Relaxed structures: I-42d AgInS2(101) on I-42d CuAlSe2(103)

3 cells of AgInS2(101) on 2 of CuAlSe2(103), with [13-1] along [3-1-1]; the film is strained by +4.7% and −4.5% in the plane and +0.3% along its normal. The learned potential PET-MAD placed the film on the substrate, for up to three pairs of terminations. DFT then relaxed up to 6 Å on each side of the interface, with the rest of the substrate held and the rest of the film rigid, and the same atoms of each slab alone.

The interface (30 Ag, 32 Al, 32 Cu, 30 In, 60 S and 64 Se atoms), relaxed in r2SCAN+rVV10:
248
Lattice="2.7877 10.0129 0 -11.1506 0 0 0 0 64" pbc="T T F"
Se -7.033 0.871 6.772
Se -1.458 0.871 6.772
Se -4.155 7.025 7.653
Se 1.421 7.025 7.653
Al -3.328 9.253 7.981
Al 2.247 9.253 7.981
Se -9.698 3.224 8.678
Se -4.123 3.224 8.678
Cu -8.003 1.113 8.866
Cu -2.427 1.113 8.866
Al -8.758 5.332 8.94
Al -3.183 5.332 8.94
Se -6.983 9.386 9.42
Se -1.408 9.386 9.42
Cu -5.377 7.5 9.67
Cu 0.199 7.5 9.67
Se -6.819 5.587 10.23
Se -1.244 5.587 10.23
Al -5.542 3.53 10.54
Al 0.033 3.53 10.54
Se -6.973 1.663 10.977
Se -1.398 1.663 10.977
Al -8.319 9.792 11.348
Al -2.743 9.792 11.348
Se -4.166 7.893 11.738
Se 1.409 7.893 11.738
Cu -8.364 5.924 12.036
Cu -2.789 5.924 12.036
Se -9.768 4.021 12.501
Se -4.193 4.021 12.501
Cu -8.363 2.099 12.885
Cu -2.788 2.099 12.885
Se -9.757 0.169 13.262
Se -4.181 0.169 13.262
Al -5.575 8.27 13.651
Al 0 8.27 13.651
Se -6.958 6.349 14.034
Se -1.382 6.349 14.034
Al -5.575 4.428 14.418
Al 0 4.428 14.418
Se -6.969 2.516 14.807
Se -1.394 2.516 14.807
Cu -5.575 0.585 15.184
Cu 0 0.585 15.184
Se -4.193 8.677 15.567
Se 1.382 8.677 15.567
Cu -8.363 6.756 15.951
Cu -2.788 6.756 15.951
Se -9.757 4.825 16.328
Se -4.181 4.825 16.328
Al -8.363 2.914 16.717
Al -2.788 2.914 16.717
Se -9.745 0.992 17.1
Se -4.17 0.992 17.1
Al -5.575 9.084 17.484
Al 0 9.084 17.484
Se -6.969 7.173 17.873
Se -1.394 7.173 17.873
Cu -5.575 5.242 18.25
Cu 0 5.242 18.25
Se -6.981 3.321 18.633
Se -1.405 3.321 18.633
Cu -5.575 1.4 19.017
Cu 0 1.4 19.017
Se -4.181 9.482 19.393
Se 1.394 9.482 19.393
Al -8.363 7.57 19.783
Al -2.788 7.57 19.783
Se -4.17 5.649 20.166
Se 1.405 5.649 20.166
Al -8.363 3.728 20.549
Al -2.788 3.728 20.549
Se -9.757 1.816 20.939
Se -4.181 1.816 20.939
Cu -5.575 9.898 21.316
Cu 0 9.898 21.316
Se -6.981 7.977 21.699
Se -1.405 7.977 21.699
Cu -5.575 6.056 22.082
Cu 0 6.056 22.082
Se -6.969 4.125 22.459
Se -1.394 4.125 22.459
Al -5.575 2.214 22.849
Al 0 2.214 22.849
Se -6.958 0.293 23.232
Se -1.382 0.293 23.232
Al -8.363 8.384 23.616
Al -2.788 8.384 23.616
Se -4.181 6.473 24.005
Se 1.394 6.473 24.005
Cu -8.363 4.542 24.382
Cu -2.788 4.542 24.382
Se -9.768 2.621 24.765
Se -4.193 2.621 24.765
Cu -8.363 0.7 25.148
Cu -2.788 0.7 25.148
Se -6.969 8.782 25.526
Se -1.394 8.782 25.526
Al 0.003 6.863 25.925
Al -5.542 6.883 25.958
Se -6.962 4.975 26.302
Se -1.402 4.958 26.309
Al -5.577 3.054 26.686
Al 0.012 3.056 26.685
Se -6.957 1.12 27.018
Se -1.395 1.147 27.044
Cu -8.436 9.186 27.391
Cu -2.81 9.197 27.477
Se 1.395 7.239 27.825
Se -4.146 7.242 27.881
Cu -8.237 5.431 28.311
Cu -2.562 5.402 28.404
Se -9.67 3.47 28.545
Se -4.173 3.511 28.568
Al -8.344 1.482 28.954
Al -2.819 1.571 28.951
Se -6.952 9.569 29.232
Se -1.24 9.549 29.255
Al 0.013 7.528 29.797
Al -5.522 7.718 29.829
Cu -0.371 4.024 29.874
Se -6.923 5.839 30.266
Cu -5.495 3.897 30.543
Se -1.54 5.907 30.476
Cu -3.147 9.745 30.541
Se -6.895 1.903 30.757
Se -1.392 2.069 30.751
Cu 2.626 9.943 31.032
S 1.307 8.171 31.483
S -4.22 8.106 31.645
In -8.409 6.427 32.464
S -10.076 0.997 32.593
S -4.631 4.125 32.59
In -7.799 0.222 32.689
In -2.642 2.698 33.037
S -8.744 4.115 33.209
S -2.668 0.398 33.808
In -6.524 3.463 34.087
In -3.106 6.383 34.448
In 2.479 9.991 34.35
S -1.558 4.349 34.516
S -6.56 1.026 34.654
S -8.048 7.608 34.676
Ag 0.864 3.888 35.174
Ag -5.68 7.012 35.325
Ag -4.404 0.145 35.664
S -1.334 7.692 35.968
S -10.534 1.427 36.136
S -5.72 4.561 36.161
Ag -3.134 3.966 36.482
Ag 1.158 7.364 36.481
Ag -8.179 0.731 36.616
S -3.23 1.578 37.425
S -9.696 4.955 37.421
S -5.057 8.319 37.429
In -0.888 0.932 37.994
In -7.392 4.27 37.994
In -2.746 7.608 37.994
S -7.149 1.905 38.662
S -2.503 5.242 38.662
S 2.143 8.58 38.662
In -4.822 1.284 39.287
In -0.176 4.622 39.287
In -6.68 7.959 39.287
S -0.072 2.236 39.928
S -6.576 5.574 39.928
S -1.93 8.912 39.928
Ag -8.841 1.629 40.539
Ag -4.195 4.967 40.539
Ag 0.451 8.304 40.539
S -4.074 2.515 41.296
S 0.572 5.852 41.296
S -5.933 9.19 41.296
Ag -1.698 1.861 41.851
Ag -8.203 5.198 41.851
Ag -3.557 8.536 41.851
S -7.924 2.779 42.644
S -3.278 6.117 42.644
S 1.368 9.454 42.644
In -5.594 2.117 43.215
In -0.948 5.455 43.215
In -7.452 8.792 43.215
S -0.704 3.089 43.883
S -7.209 6.427 43.883
S -2.563 9.764 43.883
In -9.528 2.468 44.508
In -4.882 5.806 44.508
In -0.235 9.144 44.508
S -9.424 0.083 45.149
S -4.778 3.421 45.149
S -0.132 6.759 45.149
Ag -2.397 2.813 45.76
Ag -8.901 6.151 45.76
Ag -4.255 9.489 45.76
S -2.276 0.361 46.517
S -8.78 3.699 46.517
S -4.134 7.037 46.517
Ag -6.405 3.045 47.072
Ag -1.759 6.383 47.072
Ag -8.263 9.72 47.072
S -6.126 0.626 47.865
S -1.48 3.963 47.865
S -7.984 7.301 47.865
In 0.851 3.301 48.436
In -5.654 6.639 48.436
In -1.008 9.976 48.436
S -10.056 0.936 49.104
S -5.41 4.273 49.104
S -0.764 7.611 49.104
In -7.729 0.315 49.73
In -3.083 3.653 49.73
In 1.563 6.99 49.73
S -2.98 1.268 50.37
S -9.484 4.605 50.37
S -4.838 7.943 50.37
Ag -0.598 0.66 50.982
Ag -7.103 3.998 50.982
Ag -2.457 7.335 50.982
S -6.982 1.546 51.738
S -2.336 4.883 51.738
S -8.84 8.221 51.738
Ag -4.606 0.892 52.294
Ag 0.04 4.229 52.294
Ag -6.465 7.567 52.294
S 0.284 1.804 53.104
S -6.221 5.142 53.104
S -1.574 8.479 53.104
In -8.526 1.2 53.642
In -3.88 4.538 53.642
In 0.766 7.876 53.642
S -3.571 2.168 54.274
S 1.075 5.506 54.274
S -5.429 8.843 54.274
In -1.249 1.578 55.082
In -7.754 4.915 55.082
In -3.108 8.253 55.082
S -7.579 2.45 55.577
S -2.933 5.788 55.577
S 1.713 9.125 55.577
Ag -5.213 1.299 55.87
Ag -0.567 4.637 55.87
Ag -7.071 7.975 55.87
Ag -9.715 2.485 56.629
Ag -5.069 5.823 56.629
Ag -0.423 9.16 56.629
S -0.838 2.622 57.243
S -7.343 5.96 57.243
S -2.697 9.297 57.243

The strained slab of I-42d AgInS2(101) alone (30 Ag, 30 In and 60 S atoms), relaxed in r2SCAN+rVV10:
120
Lattice="2.7877 10.0129 0 -11.1506 0 0 0 0 38.4" pbc="T T F"
S -9.525 0.329 6.728
S -4.88 3.666 6.729
S -0.234 7.004 6.729
S -2.352 0.521 7.617
S -8.857 3.859 7.618
S -4.211 7.197 7.618
In -3.008 2.83 7.935
In 1.638 6.167 7.935
In -4.866 9.505 7.935
In -0.076 0.048 8.444
In -6.581 3.386 8.444
In -1.935 6.723 8.445
S -6.329 1.019 9.287
S -1.683 4.356 9.288
S -8.187 7.694 9.287
Ag -3.849 0.397 9.636
Ag 0.797 3.734 9.637
Ag -5.707 7.072 9.637
S -10.519 1.302 10.482
S -5.873 4.64 10.482
S -1.227 7.978 10.482
Ag -8.161 0.671 11.054
Ag -3.515 4.009 11.054
Ag 1.131 7.347 11.054
S -3.201 1.563 11.834
S -9.705 4.901 11.834
S -5.059 8.239 11.834
In -0.876 0.922 12.416
In -7.381 4.259 12.416
In -2.735 7.597 12.416
S -7.137 1.894 13.084
S -2.491 5.231 13.084
S 2.155 8.569 13.084
In -4.81 1.273 13.709
In -0.164 4.611 13.709
In -6.668 7.948 13.709
S -0.06 2.226 14.35
S -6.565 5.563 14.35
S -1.919 8.901 14.35
Ag -8.829 1.618 14.961
Ag -4.184 4.956 14.961
Ag 0.463 8.293 14.961
S -4.062 2.504 15.718
S 0.584 5.841 15.718
S -5.921 9.179 15.718
Ag -1.687 1.85 16.273
Ag -8.191 5.187 16.273
Ag -3.545 8.525 16.273
S -7.913 2.768 17.066
S -3.267 6.106 17.066
S 1.379 9.443 17.066
In -5.582 2.106 17.637
In -0.936 5.444 17.637
In -7.441 8.781 17.637
S -0.693 3.078 18.305
S -7.197 6.416 18.305
S -2.551 9.753 18.305
In -9.516 2.457 18.93
In -4.87 5.795 18.93
In -0.224 9.133 18.93
S -9.412 0.072 19.571
S -4.766 3.41 19.571
S -0.12 6.748 19.571
Ag -2.385 2.803 20.182
Ag -8.889 6.14 20.182
Ag -4.244 9.478 20.182
S -2.264 0.351 20.939
S -8.769 3.688 20.939
S -4.122 7.026 20.939
Ag -6.393 3.034 21.494
Ag -1.747 6.372 21.494
Ag -8.251 9.709 21.494
S -6.114 0.615 22.287
S -1.468 3.952 22.287
S -7.973 7.29 22.287
In 0.862 3.29 22.858
In -5.642 6.628 22.858
In -0.996 9.966 22.858
S -10.045 0.925 23.526
S -5.399 4.263 23.526
S -0.753 7.6 23.526
In -7.718 0.304 24.151
In -3.072 3.642 24.151
In 1.575 6.979 24.151
S -2.968 1.257 24.792
S -9.472 4.594 24.792
S -4.826 7.932 24.792
Ag -0.587 0.649 25.404
Ag -7.091 3.987 25.404
Ag -2.445 7.325 25.404
S -6.97 1.535 26.16
S -2.324 4.873 26.16
S -8.829 8.21 26.16
Ag -4.595 0.881 26.716
Ag 0.052 4.218 26.716
Ag -6.453 7.556 26.716
S 0.296 1.793 27.526
S -6.209 5.131 27.526
S -1.563 8.469 27.526
In -8.515 1.189 28.064
In -3.869 4.527 28.064
In 0.777 7.865 28.064
S -3.559 2.157 28.696
S 1.087 5.495 28.696
S -5.418 8.832 28.696
In -1.238 1.567 29.504
In -7.742 4.904 29.504
In -3.096 8.242 29.504
S -7.568 2.439 29.998
S -2.922 5.777 29.998
S 1.724 9.114 29.998
Ag -5.201 1.289 30.292
Ag -0.555 4.626 30.292
Ag -7.06 7.964 30.292
Ag -9.704 2.474 31.051
Ag -5.058 5.812 31.051
Ag -0.411 9.149 31.051
S -0.827 2.611 31.665
S -7.331 5.949 31.665
S -2.685 9.287 31.665

The interface (30 Ag, 32 Al, 32 Cu, 30 In, 60 S and 64 Se atoms), relaxed in r2SCAN+rVV10:
248
Lattice="2.7877 10.0129 0 -11.1506 0 0 0 0 64" pbc="T T F"
Se -7.316 9.312 6.88
Se -1.741 9.312 6.88
Se -7.056 5.567 7.461
Se -1.48 5.567 7.461
Cu -8.569 0.673 7.724
Cu -2.994 0.673 7.724
Cu -6.049 7.664 8.033
Cu -0.474 7.664 8.033
Se -6.862 1.742 8.743
Se -1.287 1.742 8.743
Al -6.095 3.994 8.768
Al -0.52 3.994 8.768
Al -8.277 9.728 8.968
Al -2.702 9.728 8.968
Se -4.136 7.807 9.447
Se 1.439 7.807 9.447
Cu -8.026 5.856 9.604
Cu -2.451 5.856 9.604
Se -9.767 4.074 10.191
Se -4.192 4.074 10.191
Cu -8.415 2.078 10.57
Cu -2.84 2.078 10.57
Se -9.768 0.131 10.979
Se -4.192 0.131 10.979
Al -5.541 8.25 11.325
Al 0.034 8.25 11.325
Se -6.968 6.338 11.727
Se -1.393 6.338 11.727
Al -5.575 4.428 12.121
Al 0 4.428 12.121
Se -6.969 2.516 12.51
Se -1.394 2.516 12.51
Cu -5.575 0.585 12.887
Cu 0 0.585 12.887
Se -4.193 8.677 13.271
Se 1.382 8.677 13.271
Cu -8.363 6.756 13.654
Cu -2.788 6.756 13.654
Se -9.757 4.825 14.031
Se -4.181 4.825 14.031
Al -8.363 2.914 14.42
Al -2.788 2.914 14.42
Se -9.745 0.992 14.804
Se -4.17 0.992 14.804
Al -5.575 9.084 15.187
Al 0 9.084 15.187
Se -6.969 7.173 15.576
Se -1.394 7.173 15.576
Cu -5.575 5.242 15.953
Cu 0 5.242 15.953
Se -6.981 3.321 16.337
Se -1.405 3.321 16.337
Cu -5.575 1.4 16.72
Cu 0 1.4 16.72
Se -4.181 9.482 17.097
Se 1.394 9.482 17.097
Al -8.363 7.57 17.486
Al -2.788 7.57 17.486
Se -4.17 5.649 17.87
Se 1.405 5.649 17.87
Al -8.363 3.728 18.253
Al -2.788 3.728 18.253
Se -9.757 1.816 18.642
Se -4.181 1.816 18.642
Cu -5.575 9.898 19.019
Cu 0 9.898 19.019
Se -6.981 7.977 19.403
Se -1.405 7.977 19.403
Cu -5.575 6.056 19.786
Cu 0 6.056 19.786
Se -6.969 4.125 20.163
Se -1.394 4.125 20.163
Al -5.575 2.214 20.552
Al 0 2.214 20.552
Se -6.958 0.293 20.936
Se -1.382 0.293 20.936
Al -8.363 8.384 21.319
Al -2.788 8.384 21.319
Se -4.181 6.473 21.708
Se 1.394 6.473 21.708
Cu -8.363 4.542 22.085
Cu -2.788 4.542 22.085
Se -9.768 2.621 22.469
Se -4.193 2.621 22.469
Cu -8.363 0.7 22.852
Cu -2.788 0.7 22.852
Se -6.969 8.782 23.229
Se -1.394 8.782 23.229
Al -5.575 6.87 23.618
Al 0 6.87 23.618
Se -6.958 4.949 24.002
Se -1.382 4.949 24.002
Al -5.575 3.028 24.385
Al 0 3.028 24.385
Se -6.969 1.116 24.774
Se -1.394 1.116 24.774
Cu -8.363 9.199 25.151
Cu -2.788 9.199 25.151
Se -4.218 7.286 25.545
Se 1.39 7.285 25.544
Cu -8.32 5.402 25.953
Cu -2.759 5.41 26.034
Se -9.696 3.436 26.26
Se -4.159 3.435 26.294
Al -8.314 1.517 26.669
Al -2.782 1.496 26.702
Se -1.387 9.593 27.043
Se -6.987 9.666 27.06
Al -5.63 7.742 27.459
Al 0.085 7.753 27.525
Se -1.211 5.709 27.835
Se -6.998 5.802 27.93
Cu 0.222 3.712 28.278
Cu -5.385 4.058 28.284
Se -6.869 2.01 28.536
Se -1.423 1.998 28.596
Al -3.26 5.963 28.939
Cu -0.061 0.034 29.011
Cu -2.831 9.963 29.013
Se -4.25 8.029 29.359
Se 1.39 8.091 29.475
Al -8.839 2.341 29.784
Al -8.427 6.176 29.873
Se -9.898 4.328 30.314
Se -4.181 4.303 30.347
Se -3.868 0.184 30.624
Al -2.801 2.226 30.578
Se -9.645 0.462 30.784
S -7.737 6.445 32.05
S -3.948 9.398 32.333
S -1.663 2.846 32.41
In -5.745 5.156 32.823
In -10.655 1.609 32.902
S -0.938 6.507 32.858
In -1.635 8.921 32.859
S -5.712 2.765 33.172
In 1.301 5.86 33.678
S -7.823 9.429 33.931
In -5.434 8.893 34.137
In -3.464 2.337 34.151
S -9.676 3.422 34.312
S -4.922 6.485 34.691
S -0.588 9.997 34.808
Ag -2.325 6.066 34.902
Ag -7.358 2.716 35.127
Ag 1.572 9.243 35.785
S -9.158 6.752 35.909
S -7.364 0.301 35.996
S -2.606 3.686 35.997
Ag -0.08 3.117 36.322
Ag -6.737 6.306 36.498
Ag -2.321 9.577 36.683
S -6.546 3.856 37.282
S -1.901 7.146 37.256
S -0.015 0.73 37.39
In -4.217 3.259 37.88
In 0.429 6.597 37.88
In -6.076 9.934 37.88
S -3.974 0.894 38.548
S 0.672 4.231 38.548
S -5.832 7.569 38.548
In -1.647 0.273 39.173
In -8.151 3.611 39.173
In -3.505 6.948 39.173
S -8.047 1.225 39.814
S -3.401 4.563 39.814
S 1.245 7.901 39.814
Ag -5.666 0.618 40.425
Ag -1.02 3.956 40.425
Ag -7.525 7.293 40.425
S -0.899 1.504 41.182
S -7.404 4.841 41.182
S -2.757 8.179 41.182
Ag -9.674 0.85 41.737
Ag -5.028 4.187 41.737
Ag -0.382 7.525 41.737
S -4.75 1.768 42.53
S -0.103 5.105 42.53
S -6.608 8.443 42.53
In -2.419 1.106 43.101
In -8.923 4.443 43.101
In -4.277 7.781 43.101
S -8.68 2.078 43.769
S -4.034 5.416 43.769
S 0.612 8.753 43.769
In -6.353 1.457 44.394
In -1.707 4.795 44.394
In -8.211 8.133 44.394
S -1.603 2.41 45.035
S -8.107 5.747 45.035
S -3.461 9.085 45.035
Ag -10.372 1.802 45.646
Ag -5.726 5.14 45.646
Ag -1.08 8.478 45.646
S -5.605 2.688 46.403
S -0.959 6.026 46.403
S -7.464 9.363 46.403
Ag -3.23 2.034 46.958
Ag 1.417 5.372 46.958
Ag -5.088 8.709 46.958
S -9.456 2.952 47.751
S -4.809 6.29 47.751
S -0.163 9.627 47.751
In -7.125 2.29 48.322
In -2.479 5.628 48.322
In 2.167 8.966 48.322
S -2.235 3.262 48.99
S -8.74 6.6 48.99
S -4.094 9.938 48.99
In 0.092 2.642 49.615
In -6.413 5.979 49.615
In -1.767 9.317 49.615
S -10.955 0.257 50.256
S -6.309 3.594 50.256
S -1.663 6.932 50.256
Ag -3.928 2.987 50.868
Ag 0.718 6.324 50.868
Ag -5.786 9.662 50.868
S -3.807 0.535 51.624
S 0.839 3.872 51.624
S -5.665 7.21 51.624
Ag -7.936 3.218 52.18
Ag -3.29 6.556 52.18
Ag 1.357 9.894 52.18
S -7.692 0.793 52.99
S -3.046 4.131 52.99
S 1.601 7.468 52.99
In -5.351 0.189 53.528
In -0.705 3.527 53.528
In -7.21 6.864 53.528
S -0.396 1.157 54.16
S -6.9 4.495 54.16
S -2.254 7.832 54.16
In -9.225 0.567 54.968
In -4.579 3.904 54.968
In 0.067 7.242 54.968
S -4.404 1.439 55.462
S 0.242 4.777 55.462
S -6.263 8.114 55.462
Ag -2.038 0.288 55.756
Ag -8.542 3.626 55.756
Ag -3.896 6.964 55.756
Ag -6.54 1.474 56.515
Ag -1.894 4.812 56.515
Ag -8.399 8.149 56.515
S -8.814 1.611 57.129
S -4.168 4.949 57.129
S 0.478 8.286 57.129

The interface (30 Ag, 32 Al, 32 Cu, 30 In, 60 S and 64 Se atoms), relaxed in r2SCAN+rVV10:
248
Lattice="2.7877 10.0129 0 -11.1506 0 0 0 0 64" pbc="T T F"
Se -7.316 9.312 6.995
Se -1.741 9.312 6.995
Se -7.056 5.567 7.576
Se -1.48 5.567 7.576
Cu -8.569 0.673 7.839
Cu -2.994 0.673 7.839
Cu -6.049 7.664 8.148
Cu -0.474 7.664 8.148
Se -6.862 1.742 8.858
Se -1.287 1.742 8.858
Al -6.095 3.994 8.883
Al -0.52 3.994 8.883
Al -8.277 9.728 9.083
Al -2.702 9.728 9.083
Se -4.136 7.807 9.562
Se 1.439 7.807 9.562
Cu -8.026 5.856 9.719
Cu -2.451 5.856 9.719
Se -9.767 4.074 10.306
Se -4.192 4.074 10.306
Cu -8.415 2.078 10.685
Cu -2.84 2.078 10.685
Se -9.768 0.131 11.094
Se -4.192 0.131 11.094
Al -5.541 8.25 11.44
Al 0.034 8.25 11.44
Se -6.968 6.338 11.842
Se -1.393 6.338 11.842
Al -5.575 4.428 12.236
Al 0 4.428 12.236
Se -6.969 2.516 12.625
Se -1.394 2.516 12.625
Cu -5.575 0.585 13.002
Cu 0 0.585 13.002
Se -4.193 8.677 13.386
Se 1.382 8.677 13.386
Cu -8.363 6.756 13.769
Cu -2.788 6.756 13.769
Se -9.757 4.825 14.146
Se -4.181 4.825 14.146
Al -8.363 2.914 14.535
Al -2.788 2.914 14.535
Se -9.745 0.992 14.918
Se -4.17 0.992 14.918
Al -5.575 9.084 15.302
Al 0 9.084 15.302
Se -6.969 7.173 15.691
Se -1.394 7.173 15.691
Cu -5.575 5.242 16.068
Cu 0 5.242 16.068
Se -6.981 3.321 16.451
Se -1.405 3.321 16.451
Cu -5.575 1.4 16.835
Cu 0 1.4 16.835
Se -4.181 9.482 17.212
Se 1.394 9.482 17.212
Al -8.363 7.57 17.601
Al -2.788 7.57 17.601
Se -4.17 5.649 17.985
Se 1.405 5.649 17.985
Al -8.363 3.728 18.368
Al -2.788 3.728 18.368
Se -9.757 1.816 18.757
Se -4.181 1.816 18.757
Cu -5.575 9.898 19.134
Cu 0 9.898 19.134
Se -6.981 7.977 19.517
Se -1.405 7.977 19.517
Cu -5.575 6.056 19.901
Cu 0 6.056 19.901
Se -6.969 4.125 20.278
Se -1.394 4.125 20.278
Al -5.575 2.214 20.667
Al 0 2.214 20.667
Se -6.958 0.293 21.05
Se -1.382 0.293 21.05
Al -8.363 8.384 21.434
Al -2.788 8.384 21.434
Se -4.181 6.473 21.823
Se 1.394 6.473 21.823
Cu -8.363 4.542 22.2
Cu -2.788 4.542 22.2
Se -9.768 2.621 22.584
Se -4.193 2.621 22.584
Cu -8.363 0.7 22.967
Cu -2.788 0.7 22.967
Se -6.969 8.782 23.344
Se -1.394 8.782 23.344
Al -5.575 6.87 23.733
Al 0 6.87 23.733
Se -6.958 4.949 24.116
Se -1.382 4.949 24.116
Al -5.575 3.028 24.5
Al 0 3.028 24.5
Se -6.969 1.116 24.889
Se -1.394 1.116 24.889
Cu -8.363 9.199 25.266
Cu -2.788 9.199 25.266
Se -4.171 7.281 25.663
Se 1.356 7.284 25.65
Cu -8.347 5.404 26.145
Cu -2.721 5.402 26.082
Se -9.727 3.422 26.41
Se -4.111 3.445 26.355
Al -8.354 1.475 26.809
Al -2.725 1.555 26.827
Se -6.942 9.568 27.143
Se -1.4 9.675 27.151
Al -0.08 7.744 27.543
Al -5.478 7.734 27.646
Se -6.769 5.696 27.914
Se -1.431 5.819 28.076
Cu -5.429 3.724 28.307
Cu 0.211 4.102 28.395
Se -6.941 1.923 28.652
Se -1.257 2.064 28.688
Al -8.87 5.899 28.913
Cu -2.982 9.87 28.989
Cu -11.145 0.013 29.062
Se 1.414 8.029 29.349
Se -4.278 8.004 29.683
Al -2.904 6.067 30.039
Al -2.991 2.235 30.325
Se -4.329 4.178 30.346
Se -9.598 4.258 30.458
Se -4.094 0.269 30.697
Al -8.25 2.123 30.661
Se -9.669 0.345 30.883
Ag -0.319 7.892 31.64
S -1.949 6.057 32.085
Ag -0.794 1.165 32.217
Ag -7.529 4.962 32.167
S -6.919 2.486 32.409
S 1.853 8.721 32.629
Ag 0.624 5.399 32.807
Ag -3.71 1.564 32.875
Ag -6.748 8.667 32.917
S 0.29 2.895 33.692
S -6.122 6.315 33.652
In -3.675 5.651 33.944
S -1.536 9.347 34.019
In -8.513 2.157 34.282
S -3.543 3.233 34.688
In 0.725 8.702 34.762
S -5.551 9.796 34.916
S 1.047 6.257 35.167
In -1.281 2.598 35.587
In -7.689 5.833 35.614
In -3.271 9.19 35.694
S -3.182 6.736 36.136
S -7.635 3.44 36.226
S -1.143 0.268 36.4
Ag -5.142 2.949 36.706
Ag -7.124 9.624 36.846
Ag -0.863 6.312 36.932
S -5.246 0.495 37.602
S -0.6 3.833 37.602
S -7.105 7.17 37.602
Ag -9.375 3.179 38.157
Ag -4.729 6.516 38.157
Ag -0.083 9.854 38.157
S -9.097 0.759 38.95
S -4.451 4.097 38.95
S 0.195 7.434 38.95
In -6.766 0.097 39.521
In -2.12 3.435 39.521
In -8.625 6.772 39.521
S -1.877 1.069 40.189
S -8.381 4.407 40.189
S -3.735 7.745 40.189
In -10.7 0.449 40.815
In -6.054 3.786 40.815
In -1.408 7.124 40.815
S -5.95 1.401 41.456
S -1.304 4.739 41.456
S -7.809 8.076 41.456
Ag -3.569 0.794 42.067
Ag 1.077 4.131 42.067
Ag -5.427 7.469 42.067
S -9.952 1.679 42.823
S -5.306 5.017 42.823
S -0.66 8.355 42.823
Ag -7.577 1.025 43.379
Ag -2.931 4.363 43.379
Ag 1.715 7.701 43.379
S -2.652 1.944 44.171
S -9.157 5.281 44.171
S -4.511 8.619 44.171
In -0.322 1.282 44.742
In -6.826 4.619 44.742
In -2.18 7.957 44.742
S -6.583 2.254 45.41
S -1.937 5.591 45.41
S -8.441 8.929 45.41
In -4.255 1.633 46.036
In 0.391 4.971 46.036
In -6.114 8.308 46.036
S 0.494 2.586 46.677
S -6.01 5.923 46.677
S -1.364 9.261 46.677
Ag -8.275 1.978 47.288
Ag -3.629 5.316 47.288
Ag 1.017 8.653 47.288
S -3.508 2.864 48.044
S 1.138 6.202 48.044
S -5.366 9.539 48.044
Ag -1.132 2.21 48.6
Ag -7.637 5.547 48.6
Ag -2.991 8.885 48.6
S -7.358 3.128 49.393
S -2.712 6.466 49.393
S 1.934 9.803 49.393
In -5.028 2.466 49.964
In -0.382 5.804 49.964
In -6.886 9.141 49.964
S -4.784 0.101 50.632
S -0.138 3.438 50.632
S -6.643 6.776 50.632
In -8.961 2.817 51.257
In -4.316 6.155 51.257
In 0.331 9.493 51.257
S -8.858 0.432 51.898
S -4.212 3.77 51.898
S 0.434 7.108 51.898
Ag -1.845 3.17 52.549
Ag -8.35 6.508 52.549
Ag -3.704 9.845 52.549
S -1.75 0.712 53.27
S -8.255 4.049 53.27
S -3.608 7.387 53.27
Ag -10.501 0.342 53.861
Ag -5.854 3.679 53.861
Ag -1.208 7.017 53.861
S -5.454 1.162 54.479
S -0.808 4.5 54.479
S -7.312 7.837 54.479
In -3.209 0.286 55.276
In -9.713 3.623 55.276
In -5.067 6.961 55.276
In -7.345 0.411 55.801
In -2.699 3.748 55.801
In 1.947 7.086 55.801
S -9.585 1.3 56.041
S -4.939 4.638 56.041
S -0.292 7.975 56.041
S -2.328 1.738 57.016
S -8.832 5.076 57.016
S -4.186 8.413 57.016
